Relaxed structures: Be on InAs(001)

The contact is strained to fit the semiconductor's face, in one or more orientations, and the learned potential PET-MAD chose the terminations. DFT then relaxed each cell, with the semiconductor's middle held.

A periodic cell with two interfaces (As42Be200In48), relaxed in r2SCAN:
290
Lattice="4.319 4.319 0 -12.9569 12.9569 0 0.3592 -2.2871 38.4768" pbc="T T T"
In -2.159 2.159 0.763
In 2.16 2.16 0.763
In -6.478 6.478 0.763
In -2.16 6.478 0.763
In -10.797 10.797 0.763
In -6.478 10.797 0.763
As -2.16 4.319 2.291
As 2.159 4.319 2.291
As -6.478 8.638 2.291
As -2.16 8.638 2.291
As -10.797 12.957 2.291
As -6.478 12.957 2.291
In 0 0 3.817
In -4.319 4.319 3.817
In 0 4.319 3.817
In -8.638 8.638 3.817
In -4.319 8.638 3.817
In -8.638 12.957 3.817
As 0 2.159 5.344
As -4.319 6.478 5.344
As 0 6.478 5.344
As -8.638 10.797 5.344
As -4.319 10.797 5.344
As -8.638 15.116 5.344
In -2.158 2.191 6.872
In 2.159 2.162 6.871
In -6.479 6.482 6.877
In -2.158 6.506 6.876
In -10.8 10.774 6.873
In -6.481 10.782 6.877
As 2.166 4.338 8.402
As -2.137 4.353 8.425
As -6.506 8.63 8.436
As -2.156 8.658 8.44
As -10.825 12.945 8.404
As -6.521 12.934 8.427
In -0.014 0.016 10.005
In -4.291 4.408 10.008
In 0.036 4.41 10.005
In -8.692 8.581 10.013
In -4.335 8.653 10.012
In -8.701 12.898 10.009
Be -4.281 6.734 12.11
Be 0.21 7.077 12.147
Be -8.941 10.375 12.124
Be -4.449 10.715 12.103
Be -0.671 1.065 12.214
Be 1.607 1.226 12.175
Be -1.865 2.954 12.171
Be 0.391 3.098 12.198
Be 2.625 3.29 12.178
Be -3.047 4.859 12.226
Be -0.854 5.035 12.243
Be 1.439 5.205 12.195
Be -6.523 6.586 12.181
Be -2.037 6.931 12.177
Be -5.515 8.643 12.249
Be -6.69 10.555 12.18
Be -12.379 12.079 12.245
Be -10.165 12.264 12.205
Be -5.68 12.61 12.234
Be -9.123 14.358 12.169
Be -6.861 14.525 12.174
Be -7.7 8.477 12.268
Be -3.214 8.83 12.251
Be -1.029 8.997 12.252
Be -7.875 12.437 12.268
Be 0.539 0.472 14.008
Be -0.679 2.371 14
Be 1.574 2.538 14.005
Be -4.128 4.095 14.011
Be -1.885 4.26 14.018
Be 0.365 4.443 14.009
Be 2.609 4.603 14.004
Be -5.335 6.002 13.998
Be -3.094 6.175 13.997
Be -0.848 6.349 13.999
Be 1.398 6.517 13.996
Be -6.543 7.89 14.036
Be -4.3 8.066 14.012
Be -2.056 8.235 14.03
Be -9.994 9.619 13.999
Be -7.752 9.805 14.007
Be -5.503 9.971 13.998
Be -3.263 10.15 14.002
Be -11.206 11.517 14.022
Be -8.969 11.689 14.006
Be -6.713 11.862 14.034
Be -4.474 12.037 14.01
Be -10.171 13.588 13.999
Be -7.925 13.777 14.009
Be -9.145 15.666 14.001
Be -0.65 1.044 15.787
Be 1.598 1.217 15.791
Be -1.86 2.944 15.791
Be 0.388 3.119 15.788
Be 2.633 3.29 15.791
Be -5.315 4.674 15.797
Be -3.068 4.848 15.794
Be -0.823 5.019 15.791
Be 1.425 5.192 15.79
Be -6.524 6.572 15.798
Be -4.279 6.748 15.783
Be -2.034 6.918 15.794
Be 0.214 7.093 15.784
Be -7.731 8.477 15.802
Be -5.487 8.649 15.801
Be -3.241 8.823 15.799
Be -8.941 10.374 15.787
Be -6.695 10.544 15.8
Be -4.45 10.72 15.785
Be -12.395 12.102 15.793
Be -10.15 12.275 15.796
Be -7.903 12.449 15.799
Be -5.658 12.622 15.801
Be -9.114 14.346 15.787
Be -6.867 14.518 15.797
Be 0.536 0.465 17.578
Be -2.919 2.194 17.573
Be -0.671 2.367 17.573
Be 1.575 2.541 17.577
Be 3.822 2.712 17.576
Be -4.13 4.093 17.578
Be -1.884 4.268 17.577
Be 0.363 4.438 17.577
Be 2.609 4.613 17.575
Be -5.34 5.994 17.576
Be -3.094 6.167 17.574
Be -0.846 6.34 17.573
Be -6.548 7.897 17.586
Be -4.303 8.067 17.581
Be -2.058 8.241 17.581
Be -10.003 9.623 17.581
Be -7.757 9.795 17.583
Be -5.512 9.967 17.58
Be -3.267 10.141 17.579
Be -11.209 11.525 17.583
Be -8.964 11.696 17.581
Be -6.718 11.87 17.587
Be -4.474 12.041 17.583
Be -10.174 13.596 17.578
Be -7.929 13.768 17.582
Be -0.649 1.046 19.355
Be 1.598 1.218 19.361
Be -1.857 2.945 19.356
Be 0.39 3.119 19.358
Be 2.637 3.293 19.359
Be -5.318 4.672 19.359
Be -3.071 4.844 19.357
Be -0.823 5.018 19.354
Be 1.424 5.19 19.357
Be -6.528 6.571 19.362
Be -4.282 6.746 19.356
Be -2.034 6.917 19.357
Be 0.214 7.092 19.354
Be -7.735 8.474 19.368
Be -5.491 8.647 19.364
Be -3.245 8.818 19.363
Be -8.945 10.375 19.363
Be -6.699 10.546 19.367
Be -4.455 10.72 19.361
Be -12.393 12.103 19.364
Be -10.149 12.278 19.365
Be -7.904 12.448 19.369
Be -5.661 12.623 19.367
Be -9.115 14.349 19.36
Be -6.869 14.52 19.366
Be 0.542 0.467 21.149
Be -2.918 2.194 21.136
Be -0.667 2.372 21.138
Be 1.578 2.542 21.145
Be 3.825 2.718 21.148
Be -4.131 4.089 21.144
Be -1.885 4.265 21.136
Be 0.366 4.438 21.145
Be 2.612 4.616 21.138
Be -5.342 5.993 21.141
Be -3.096 6.164 21.135
Be -0.845 6.342 21.135
Be -6.552 7.888 21.15
Be -4.305 8.062 21.149
Be -2.062 8.234 21.141
Be -5.514 9.966 21.149
Be -3.269 10.136 21.144
Be -10.171 13.6 21.146
Be -10.002 9.624 21.151
Be -7.757 9.792 21.153
Be -11.208 11.523 21.153
Be -8.963 11.698 21.156
Be -6.72 11.864 21.155
Be -4.475 12.039 21.156
Be -7.925 13.768 21.154
Be -0.631 1.063 22.908
Be 1.594 1.228 22.927
Be -1.857 2.925 22.91
Be 0.389 3.135 22.94
Be 2.637 3.288 22.923
Be -5.312 4.674 22.918
Be -3.087 4.848 22.915
Be -0.809 5.029 22.907
Be 1.413 5.199 22.917
Be -6.527 6.543 22.919
Be -4.282 6.744 22.928
Be -2.034 6.888 22.908
Be 0.212 7.098 22.928
Be -7.744 8.477 22.946
Be -5.49 8.644 22.931
Be -3.26 8.818 22.927
Be -11.187 10.201 22.934
Be -8.934 10.382 22.933
Be -6.697 10.53 22.931
Be -4.45 10.718 22.934
Be -10.149 12.28 22.935
Be -5.661 12.622 22.938
Be -9.1 14.365 22.922
Be 0.561 -0.835 22.951
Be -7.91 12.461 22.955
Be -1.88 4.26 24.607
Be 2.629 4.653 24.628
Be -2.069 8.184 24.626
Be -2.92 2.194 24.737
Be -0.658 2.374 24.742
Be 1.568 2.544 24.744
Be -5.325 5.982 24.737
Be -3.09 6.15 24.738
Be -0.831 6.335 24.732
Be -6.565 7.827 24.671
Be -9.984 9.652 24.708
Be -5.495 9.97 24.729
Be -11.222 11.506 24.734
Be -6.734 11.82 24.71
Be -10.154 13.646 24.672
Be 0.542 0.484 24.815
Be 3.833 2.721 24.767
Be -4.118 4.076 24.814
Be 0.369 4.446 24.821
Be -8.782 7.696 24.8
Be -4.289 8.035 24.805
Be -7.749 9.783 24.79
Be -3.259 10.115 24.763
Be -8.953 11.689 24.787
Be -7.921 13.776 24.807
In 2.463 4.088 26.927
In -1.783 4.166 26.946
In -6.072 8.592 26.924
In -1.73 8.59 26.934
In -10.477 12.75 26.921
In -6.118 12.834 26.922
As -1.81 1.973 28.504
As 2.5 1.952 28.527
As -6.102 6.419 28.522
As -1.791 6.376 28.498
As -10.447 10.637 28.542
As -6.112 10.704 28.541
In 0.337 2.01 30.07
In 0.356 6.344 30.064
In -3.939 6.36 30.066
In -8.28 10.666 30.079
In -3.942 10.678 30.075
In -8.298 14.971 30.077
As 0.355 -0.143 31.604
As -3.958 4.192 31.593
As 0.357 4.18 31.594
As -8.277 8.511 31.608
As -3.956 8.516 31.601
As -8.28 12.82 31.609
In -1.8 4.191 33.132
In 2.519 4.191 33.132
In -6.119 8.51 33.132
In -1.8 8.51 33.132
In -10.438 12.829 33.132
In -6.119 12.829 33.132
As -1.8 2.032 34.659
As 2.519 2.032 34.659
As -6.119 6.351 34.659
As -1.8 6.351 34.659
As -10.438 10.67 34.659
As -6.119 10.67 34.659
In 0.359 2.032 36.186
In -3.96 6.351 36.186
In 0.359 6.351 36.186
In -8.279 10.67 36.186
In -3.96 10.67 36.186
In -8.279 14.989 36.186
As 0.359 -0.128 37.713
As -3.96 4.191 37.713
As 0.359 4.191 37.713
As -8.279 8.51 37.713
As -3.96 8.51 37.713
As -8.279 12.829 37.713

A periodic cell with two interfaces (As32Be169In35), relaxed in r2SCAN:
236
Lattice="4.319 4.319 0 -12.9569 8.6379 0 -6.3248 1.8447 35.5985" pbc="T T T"
In -2.16 2.159 0.763
In -6.478 6.478 0.763
In -2.159 6.478 0.763
In -10.797 10.797 0.763
In -6.478 10.797 0.763
As -6.478 4.319 2.291
As -2.16 4.319 2.291
As 2.159 4.319 2.291
As -10.797 8.638 2.291
As -6.478 8.638 2.291
In -4.319 4.319 3.817
In 0 4.319 3.817
In -12.957 8.638 3.817
In -8.638 8.638 3.817
In -4.319 8.638 3.817
As 0 2.159 5.344
As -8.638 6.478 5.344
As -4.319 6.478 5.344
As 0 6.478 5.344
As -8.638 10.797 5.344
In -2.158 2.192 6.868
In -6.481 6.467 6.872
In -2.159 6.496 6.873
In -10.798 10.803 6.869
In -6.481 10.771 6.869
As -6.489 4.324 8.442
As -2.144 4.347 8.431
As 2.167 4.343 8.402
As -10.822 8.623 8.4
As -6.511 8.614 8.431
In -4.308 4.38 10.006
In 0.035 4.425 10.001
In -12.966 8.645 9.998
In -8.695 8.559 10.001
In -4.356 8.58 10.011
Be -4.165 2.6 12.124
Be -8.893 6.107 12.117
Be -4.367 6.514 12.089
Be -1.906 2.824 12.167
Be -3.109 4.678 12.236
Be 1.407 5.09 12.204
Be -6.631 6.321 12.172
Be -2.105 6.733 12.169
Be -12.379 7.732 12.238
Be -10.145 7.949 12.202
Be -5.629 8.36 12.237
Be -13.643 9.623 12.222
Be -11.355 9.819 12.175
Be -9.107 10.023 12.167
Be -6.829 10.226 12.166
Be -12.593 11.648 12.175
Be -10.342 11.863 12.172
Be -5.425 4.458 12.251
Be -0.904 4.879 12.251
Be -7.836 8.159 12.263
Be -3.31 8.579 12.26
Be -2.966 2.082 13.995
Be -6.459 3.719 14.032
Be -4.196 3.929 14.009
Be -1.938 4.128 14.025
Be 0.329 4.342 14.01
Be -7.694 5.585 14.002
Be -5.426 5.787 13.993
Be -3.171 5.993 13.994
Be -0.906 6.201 13.998
Be -11.189 7.214 14.02
Be -8.935 7.421 14
Be -6.661 7.628 14.035
Be -4.405 7.836 14.01
Be -12.422 9.074 14.009
Be -10.159 9.27 13.997
Be -7.899 9.491 14.004
Be -5.633 9.687 13.994
Be -13.664 10.929 13.996
Be -11.398 11.126 14.003
Be -9.145 11.332 13.999
Be -10.37 13.175 14.004
Be -4.165 2.613 15.783
Be -1.904 2.814 15.797
Be -7.659 4.261 15.799
Be -5.396 4.464 15.799
Be -3.135 4.672 15.797
Be -0.874 4.872 15.794
Be 1.387 5.081 15.792
Be -8.896 6.105 15.784
Be -6.633 6.312 15.799
Be -4.369 6.522 15.782
Be -2.109 6.723 15.797
Be -12.394 7.751 15.792
Be -10.132 7.959 15.795
Be -7.866 8.168 15.795
Be -5.603 8.371 15.801
Be -13.627 9.603 15.788
Be -11.364 9.81 15.795
Be -9.104 10.014 15.783
Be -6.837 10.217 15.794
Be -12.598 11.661 15.783
Be -10.339 11.862 15.792
Be -2.967 2.075 17.577
Be -6.46 3.723 17.585
Be -4.197 3.925 17.577
Be -1.938 4.133 17.584
Be -7.696 5.574 17.581
Be -5.431 5.782 17.58
Be -3.171 5.986 17.578
Be -0.908 6.189 17.578
Be -11.194 7.217 17.58
Be -8.931 7.425 17.575
Be -6.667 7.632 17.589
Be -4.404 7.838 17.583
Be -14.69 8.862 17.576
Be -12.427 9.065 17.579
Be -10.165 9.274 17.579
Be -7.903 9.481 17.577
Be -5.639 9.686 17.578
Be -13.66 10.918 17.573
Be -11.401 11.125 17.579
Be -9.139 11.331 17.578
Be -12.632 12.976 17.578
Be -4.163 2.611 19.348
Be -1.903 2.815 19.367
Be -7.66 4.26 19.367
Be -5.401 4.461 19.368
Be -3.137 4.67 19.366
Be -0.872 4.874 19.36
Be -8.896 6.106 19.356
Be -6.631 6.314 19.37
Be -4.369 6.524 19.365
Be -2.108 6.725 19.369
Be -12.395 7.75 19.36
Be -10.133 7.957 19.361
Be -7.868 8.165 19.361
Be -5.602 8.37 19.367
Be -15.89 9.398 19.363
Be -13.629 9.599 19.359
Be -11.367 9.806 19.371
Be -9.103 10.013 19.36
Be -6.841 10.218 19.367
Be -12.6 11.659 19.355
Be -10.341 11.862 19.359
Be -2.963 2.075 21.142
Be -6.46 3.722 21.149
Be -4.195 3.93 21.148
Be -1.934 4.13 21.146
Be -0.908 6.186 21.14
Be -11.197 7.216 21.136
Be -8.926 7.427 21.147
Be -14.69 8.856 21.144
Be -10.171 9.275 21.149
Be -7.908 9.48 21.142
Be -13.66 10.916 21.145
Be -11.4 11.12 21.149
Be -9.14 11.324 21.149
Be -12.628 12.974 21.14
Be -9.961 5.364 21.152
Be -7.691 5.57 21.153
Be -5.431 5.782 21.155
Be -3.169 5.988 21.155
Be -6.662 7.633 21.152
Be -4.407 7.838 21.152
Be -12.428 9.063 21.156
Be -4.159 2.609 22.876
Be -7.669 4.258 22.936
Be -5.409 4.456 22.944
Be -3.114 4.661 22.939
Be -0.851 4.872 22.922
Be -8.905 6.104 22.906
Be -6.633 6.319 22.943
Be -4.367 6.53 22.944
Be -2.094 6.732 22.945
Be -12.399 7.76 22.92
Be -10.139 7.951 22.905
Be -7.859 8.156 22.934
Be -5.588 8.383 22.942
Be -15.892 9.393 22.933
Be -13.636 9.597 22.934
Be -9.114 10.005 22.949
Be -6.838 10.227 22.942
Be -14.857 11.454 22.937
Be -12.595 11.656 22.921
Be -10.348 11.864 22.916
Be -11.368 9.791 22.956
Be -6.471 3.718 24.713
Be -4.184 3.964 24.738
Be -1.89 4.125 24.7
Be -5.424 5.802 24.731
Be -0.917 6.134 24.718
Be -11.25 7.249 24.695
Be -6.642 7.651 24.712
Be -14.683 8.831 24.719
Be -7.914 9.463 24.71
Be -15.876 10.682 24.711
Be -9.148 11.346 24.713
Be -12.616 12.954 24.734
Be -10.025 5.326 24.796
Be -7.668 5.548 24.751
Be -3.173 5.995 24.754
Be -8.924 7.481 24.762
Be -4.398 7.829 24.75
Be -12.446 9.052 24.78
Be -10.195 9.264 24.752
Be -13.62 10.93 24.753
Be -11.386 11.147 24.763
As -4.142 2.679 26.518
Be -10.088 7.944 26.54
As -8.859 6.114 26.636
In -2.286 6.05 27.106
In -6.197 6.069 27.129
In -14.554 10.476 27.068
In -10.171 10.705 27.161
In -7.365 10.19 27.283
As -10.667 8.409 28.638
As -6.344 3.919 28.714
As -6.322 8.193 28.746
As -14.948 8.444 28.735
As -14.919 12.597 28.72
In -8.484 4.004 30.254
In -4.165 4.004 30.254
In -12.803 8.323 30.254
In -8.484 8.323 30.254
In -12.803 12.642 30.254
As -8.484 6.164 31.781
As -4.165 6.164 31.781
As -17.122 10.483 31.781
As -12.803 10.483 31.781
As -8.484 10.483 31.781
In -10.644 6.164 33.308
In -6.325 6.164 33.308
In -2.006 6.164 33.308
In -14.963 10.483 33.308
In -10.644 10.483 33.308
As -6.325 4.004 34.835
As -14.963 8.323 34.835
As -10.644 8.323 34.835
As -6.325 8.323 34.835
As -14.963 12.642 34.835

A periodic cell with two interfaces (As40Be152In38), relaxed in r2SCAN:
230
Lattice="4.319 8.6379 0 -8.6379 4.319 0 -1.5998 2.1583 36.7422" pbc="T T T"
In -2.159 2.159 0.763
In -6.478 6.478 0.763
In -2.16 6.478 0.763
In 2.159 6.478 0.763
In -2.159 10.797 0.763
As -6.478 4.319 2.291
As -2.16 4.319 2.291
As -6.478 8.638 2.291
As -2.16 8.638 2.291
As 2.159 8.638 2.291
In -4.319 4.319 3.817
In 0 4.319 3.817
In -4.319 8.638 3.817
In 0 8.638 3.817
In -4.319 12.957 3.817
As 0 2.159 5.344
As -4.319 6.478 5.344
As 0 6.478 5.344
As -4.319 10.797 5.344
As 0 10.797 5.344
In -2.161 5.887 6.668
In -2.151 2.285 6.906
In 2.15 6.622 6.928
In -2.182 10.788 6.911
In -6.521 6.441 7.025
As -6.671 8.786 8.483
In -0.806 4.281 8.603
As 2.245 8.771 8.558
As -1.428 7.426 8.773
In -3.728 8.979 8.751
In -6.8 4.145 8.853
As -3.997 4.573 9.377
Be 0.117 8.976 9.357
Be -4.882 13.337 10.581
Be -2.636 6.841 10.714
Be 1.643 8.248 10.731
Be -5.913 9.325 10.658
Be -3.741 2.817 10.783
Be 0.585 4.278 10.774
Be -4.832 6.159 10.817
Be -0.5 7.49 10.827
Be -1.598 10.749 10.807
Be -1.58 3.562 10.863
Be -7.037 5.483 10.915
Be -3.755 10.103 10.932
Be -5.376 4.131 11.348
Be -4.283 8.094 11.44
Be 0.023 9.521 11.439
Be -5.394 11.311 11.432
Be -3.239 12.08 11.356
Be -2.123 1.622 11.468
Be 0.003 2.326 11.463
Be -3.185 4.864 11.473
Be -0.995 5.549 11.477
Be 1.134 6.266 11.465
Be -6.435 7.37 11.477
Be -2.141 8.829 11.463
Be -2.666 3.226 12.749
Be -8.108 5.023 12.735
Be -5.887 5.75 12.738
Be -3.726 6.491 12.73
Be -1.582 7.19 12.717
Be 2.724 8.624 12.679
Be -6.987 8.978 12.709
Be -4.858 9.698 12.736
Be -0.507 11.166 12.716
Be -0.503 3.942 12.772
Be 0.579 7.891 12.757
Be -2.672 10.442 12.758
Be -6.467 3.789 13.347
Be -1.069 1.966 13.387
Be -4.284 4.499 13.357
Be -2.108 5.213 13.383
Be 0.047 5.919 13.394
Be 2.189 6.645 13.378
Be -7.519 6.995 13.374
Be -5.372 7.723 13.386
Be -3.212 8.467 13.369
Be -1.043 9.175 13.363
Be 1.119 9.886 13.367
Be -4.319 11.676 13.35
Be -3.756 2.87 14.701
Be -1.592 3.591 14.706
Be 0.574 4.304 14.714
Be -6.981 5.384 14.708
Be -4.824 6.108 14.714
Be -2.674 6.83 14.693
Be -0.517 7.551 14.702
Be 1.651 8.272 14.696
Be -5.909 9.345 14.697
Be -3.747 10.076 14.708
Be -1.585 10.801 14.693
Be -4.823 13.302 14.689
Be 0.033 2.325 15.342
Be -3.205 4.853 15.342
Be 1.109 6.29 15.348
Be -4.288 8.091 15.342
Be 0.032 9.527 15.34
Be -5.37 11.327 15.345
Be -3.211 12.052 15.34
Be -5.369 4.132 15.355
Be -1.049 5.567 15.358
Be -6.445 7.367 15.35
Be -2.13 8.814 15.351
Be 2.19 10.247 15.351
Be -2.67 3.235 16.66
Be -0.509 3.946 16.67
Be -8.068 5.023 16.671
Be -5.913 5.746 16.657
Be -3.747 6.47 16.652
Be -1.585 7.194 16.665
Be 0.568 7.917 16.667
Be 2.726 8.628 16.657
Be -6.987 8.986 16.664
Be -4.829 9.705 16.66
Be -2.67 10.437 16.671
Be -0.511 11.149 16.658
Be -1.05 1.967 17.293
Be -4.294 4.491 17.296
Be -2.128 5.215 17.316
Be 0.033 5.934 17.302
Be -7.53 7.004 17.308
Be -5.369 7.724 17.307
Be -3.204 8.448 17.299
Be -1.05 9.168 17.324
Be 1.108 9.892 17.31
Be -6.454 10.969 17.29
Be -4.293 11.687 17.313
Be -2.126 12.412 17.336
Be -3.759 2.875 18.644
Be -1.593 3.581 18.613
Be 0.573 4.31 18.638
Be -4.839 6.097 18.626
Be -2.66 6.842 18.629
Be 1.656 8.27 18.617
Be -5.907 9.357 18.612
Be -3.741 10.064 18.642
Be -4.834 13.306 18.622
Be -6.991 5.398 18.666
Be -0.506 7.545 18.656
Be -1.587 10.789 18.655
Be -3.208 4.882 19.241
Be -4.288 8.057 19.242
Be -5.362 4.116 19.308
Be -1.062 5.542 19.26
Be 1.115 6.293 19.27
Be -8.615 6.649 19.265
Be -6.436 7.397 19.258
Be -2.138 8.823 19.297
Be 0.034 9.531 19.312
Be 2.183 10.235 19.259
Be -5.358 11.344 19.262
Be -3.21 12.046 19.305
Be -4.833 9.682 20.45
Be -2.667 3.254 20.452
Be -5.889 5.772 20.493
Be -1.605 7.172 20.491
Be 2.723 8.628 20.528
Be -0.493 3.95 20.617
Be -8.104 5.015 20.633
Be 0.599 7.919 20.64
Be -7.004 8.986 20.61
Be -2.638 10.445 20.616
Be -0.544 11.128 20.62
Be -3.748 6.468 20.658
Be -1.055 1.994 21.196
Be -4.255 4.473 21.213
Be 0.024 5.953 21.19
Be -7.519 6.983 21.19
Be -3.237 8.463 21.213
Be -6.447 10.943 21.197
Be -2.116 5.204 21.279
Be -5.381 7.735 21.273
Be -1.073 9.1 21.344
Be 1.136 9.973 21.329
Be -4.32 11.601 21.322
Be -2.107 12.476 21.343
Be -2.324 3.404 22.423
Be -5.174 9.531 22.426
Be -5.793 5.885 22.544
Be -1.679 7.063 22.541
Be 1.628 8.252 22.535
Be -4.816 13.319 22.533
Be -1.597 10.785 22.62
As 2.226 10.187 23.517
As -5.409 11.389 23.514
As -5.838 4.046 23.738
As -1.652 5.108 23.663
As -5.845 7.834 23.668
As -1.668 8.893 23.747
In -8.069 8.629 24.986
In -3.681 4.381 25.308
In -3.822 8.556 25.316
In 0.517 8.726 25.29
In -3.711 12.861 25.276
As 0.626 6.444 26.679
As -8.137 6.497 26.68
As -3.756 6.468 26.913
As -3.754 10.732 26.857
As 0.563 10.855 26.868
In -1.573 2.15 28.34
In -6.002 6.495 28.31
In -1.511 6.451 28.31
In -5.936 10.796 28.337
In -1.599 10.793 28.39
As -5.933 4.343 29.867
As -1.583 4.31 29.867
As -5.933 8.638 29.866
As -1.584 8.605 29.867
As -5.918 12.951 29.867
In -3.759 4.318 31.398
In -8.078 8.637 31.398
In -3.759 8.637 31.398
In 0.56 8.637 31.398
In -3.759 12.956 31.398
As -8.078 6.477 32.925
As -3.759 6.477 32.925
As 0.56 6.477 32.925
As -3.759 10.796 32.925
As 0.56 10.796 32.925
In -1.6 2.158 34.452
In -5.919 6.477 34.452
In -1.6 6.477 34.452
In -5.919 10.796 34.452
In -1.6 10.796 34.452
As -5.919 4.318 35.979
As -1.6 4.318 35.979
As -5.919 8.637 35.979
As -1.6 8.637 35.979
As -5.919 12.956 35.979
